Relaxed structures from a DFT study of N on O's site in amorphous In-Ga oxide (In:Ga = 2:1)

They can include metastable forms and reference structures, such as a clean host or a free molecule. Learned potentials proposed many of the starting structures, and made any amorphous part.

A periodic cell (Ga24In48NO107, charge -1), relaxed in HSE06:
180
Lattice="13.1881 0 0 0 13.1881 0 0 0 13.1881" pbc="T T T"
In 2.46 0.852 0.197
In 8.351 0.992 0.221
O 12.1 10.411 0.183
O 7.492 7.308 0.428
In 0.722 11.357 0.426
O 2.748 11.922 0.383
O 10.338 12.741 0.446
O 10.482 8.204 0.556
Ga 4.423 11.181 0.693
O 2.437 6.851 0.918
O 3.834 3.685 1.013
Ga 0.586 6.942 1.009
Ga 8.755 8.507 0.979
O 8.18 10.257 0.978
In 11.774 1.012 1.059
In 10.082 4.035 1.117
O 0.653 0.375 1.219
O 11.974 3.114 1.189
O 6.424 2.023 1.396
Ga 0.33 4.01 1.401
O 7.548 4.788 1.509
O 0.399 8.692 1.599
Ga 11.762 9.216 1.562
O 9.483 2.15 1.696
O 5.599 8.455 1.866
O 7.814 13.015 1.903
O 3.528 0.894 2.071
In 9.488 11.821 2.149
O 13.078 5.71 2.217
O 5.233 11.429 2.329
In 6.804 6.669 2.438
In 3.615 7.649 2.448
In 5.823 0.265 2.47
Ga 6.882 3.418 2.506
O 0.687 11.29 2.634
O 4.775 6.011 2.664
O 1.352 3.533 2.82
O 10.12 5.203 2.835
O 8.277 8.245 2.787
In 6.779 10.029 2.802
O 10.963 10.43 2.812
O 3.055 9.545 2.933
O 10.983 0.156 2.981
In 3.345 2.886 2.974
In 1.923 13.06 3.139
O 11.593 8.006 3.167
O 5.323 3.458 3.539
In 1.034 9.307 3.498
Ga 11.459 6.216 3.572
In 9.684 1.711 3.698
O 8.482 10.792 3.821
O 7.929 3.038 4.027
In 1.28 5.257 4.043
O 1.912 7.312 4.02
In 9.855 8.842 4.001
In 12.218 11.918 4
O 6.976 5.721 4.242
Ga 4.956 5.267 4.376
Ga 3.892 10.288 4.382
O 0.392 0.188 4.538
O 5.704 0.674 4.472
O 3.147 11.93 4.523
O 2.65 1.504 4.559
O 3.14 4.503 4.633
In 8.913 4.942 4.638
O 5.64 9.833 4.632
O 10.578 3.277 4.792
O 12.621 5.585 4.886
O 10 6.759 4.981
O 8.853 0.474 5.128
O 0.148 10.267 5.133
In 6.199 2.541 5.303
O 4.646 6.865 5.449
In 4.049 0.233 5.702
In 9.035 11.598 5.712
Ga 1.176 1.247 5.834
O 11.092 11.79 5.784
O 2.942 9.579 5.856
In 2.768 7.458 6.004
O 9.824 9.385 5.979
O 5.455 4.405 6.078
Ga 6.402 9.587 6.282
Ga 11.356 2.947 6.377
O 7.282 8.021 6.359
In 1.553 11.101 6.497
O 7.242 11.196 6.65
O 4.539 2.05 6.689
In 3.372 3.858 6.699
In 6.226 6.241 6.733
In 11.753 9.988 6.727
Ga 8.861 1.193 6.785
O 12.462 1.479 6.782
O 8.24 5.352 6.769
O 1.661 5.75 6.764
In 12.78 6.243 6.837
O 2.135 13.091 6.837
O 1.576 2.764 6.854
In 9.239 7.486 6.861
O 7.28 2.086 7.082
O 12.826 8.275 7.244
O 9.86 2.605 7.368
O 12.095 4.219 7.573
O 4.808 12.544 7.552
O 9.464 12.944 7.722
O 12.943 11.394 7.844
O 10.842 6.682 7.945
O 2.883 7.755 8.044
O 5.479 9.737 7.958
In 11.645 13.053 8.127
In 8.313 3.783 8.158
Ga 6.329 11.631 8.25
In 5.602 1.739 8.442
In 0.273 2.774 8.45
Ga 3.661 9.324 8.466
O 2.407 10.68 8.453
O 3.822 4.668 8.577
O 10.736 9.503 8.577
O 5.848 6.546 8.767
In 3.075 12.785 8.835
In 2.225 5.936 8.902
Ga 11.915 8.038 8.992
O 8.426 8.173 8.988
Ga 11.307 5.195 9.111
O 13.011 6.234 9.216
O 6.557 0.066 9.37
O 6.615 3.402 9.402
O 7.795 10.975 9.403
O 3.819 1.483 9.527
O 12.248 1.473 9.531
O 9.449 4.946 9.462
Ga 9.281 9.815 9.607
O 1.176 12.997 9.621
In 6.341 8.326 9.672
O 1.468 3.74 9.838
In 8.734 12.977 9.768
O 8.941 1.975 9.851
In 0.62 10.972 9.857
Ga 8.999 6.682 9.991
O 10.751 12.33 9.966
O 12.994 9.071 10.062
In 5.361 5.095 10.246
O 4.257 8.885 10.163
O 4.111 11.766 10.453
O 11.814 4.137 10.553
O 10.655 7.237 10.605
Ga 2.815 2.59 10.658
In 10.722 2.417 10.939
O 7.47 6.478 10.902
Ga 0.116 0.653 10.998
Ga 7.667 2.768 11.014
O 2.079 6.355 10.959
In 0.354 5.028 11.287
Ga 3.644 10.193 11.299
In 5.398 13.179 11.279
O 3.93 3.883 11.369
In 1.003 8.105 11.395
O 9.542 10.094 11.413
O 6.668 9.199 11.509
O 1.816 9.999 11.489
O 1.536 1.67 11.68
O 13.091 12.066 11.67
O 8.462 12.719 11.817
O 6.714 1.493 11.932
O 6.602 4.091 11.887
In 10.963 11.61 11.957
O 11.901 1.273 12.145
O 4.89 6.314 12.157
In 7.647 10.869 12.177
O 4.095 1.257 12.265
O 9.124 2.852 12.34
Ga 11.048 6.989 12.405
N 12.91 6.824 12.514
In 7.854 5.487 12.678
O 5.824 11.868 12.832
In 3.215 5.266 12.918
O 9.947 5.554 12.882
In 5.589 8.091 12.876
In 5.247 2.826 12.958
O 4.14 9.601 12.984
O 1.239 4.373 13.05
